Relaxed structures from a DFT study of gaseous AlMe3(PH3); name: trimethyl(phosphine)aluminium

They can include metastable forms and fragments. An ion may have rearranged or come apart. Learned potentials proposed many of the starting structures.

The neutral form of AlMe3(PH3) (1 Al, 3 C, 12 H and 1 P atoms, singlet), relaxed in ωB97X-D3(BJ):
17
pbc="F F F"
Al -0.01 -0.387 0.309
C 1.293 -1.524 -0.642
H 1.433 -2.48 -0.106
H 0.969 -1.785 -1.665
H 2.293 -1.061 -0.718
C -1.927 -0.82 0.135
H -2.585 0.006 0.457
H -2.184 -1.688 0.769
H -2.215 -1.092 -0.896
C 0.588 0.56 1.933
H 1.596 0.999 1.828
H -0.099 1.369 2.236
H 0.642 -0.139 2.788
P 0.041 1.609 -1.288
H -0.329 1.422 -2.635
H -0.767 2.73 -1.004
H 1.262 2.283 -1.5

The cation of AlMe3(PH3) (1 Al, 3 C, 12 H and 1 P atoms, charge +1, doublet), relaxed in ωB97X-D3(BJ):
17
pbc="F F F"
Al 0.356 -0.174 0.24
C 1.208 -1.606 -0.738
H 1.189 -2.546 -0.163
H 0.748 -1.801 -1.72
H 2.269 -1.354 -0.913
C -1.871 -0.892 0.195
H -2.362 0.013 0.569
H -1.717 -1.715 0.903
H -1.957 -1.145 -0.867
C 0.436 0.607 2.004
H 1.41 1.11 2.142
H -0.352 1.355 2.188
H 0.357 -0.165 2.786
P 0.096 1.718 -1.359
H -0.313 1.414 -2.67
H -0.787 2.753 -1.005
H 1.289 2.427 -1.59

The anion of AlMe3(PH3) (1 Al, 3 C, 12 H and 1 P atoms, charge -1, doublet), relaxed in ωB97X-D3(BJ):
17
pbc="F F F"
Al 0.043 -0.161 -0.198
C 0.287 1.325 -1.529
H 0.503 0.927 -2.54
H 1.127 1.991 -1.255
H -0.617 1.957 -1.614
C 1.719 -1.235 0.047
H 2.571 -0.605 0.366
H 1.594 -2.026 0.81
H 2.02 -1.734 -0.895
C -1.554 -1.298 -0.624
H -1.441 -1.801 -1.604
H -1.71 -2.089 0.133
H -2.486 -0.703 -0.672
P -0.439 0.789 2.075
H 0.622 1.728 2.107
H -1.458 1.693 1.682
H -0.781 1.243 3.71
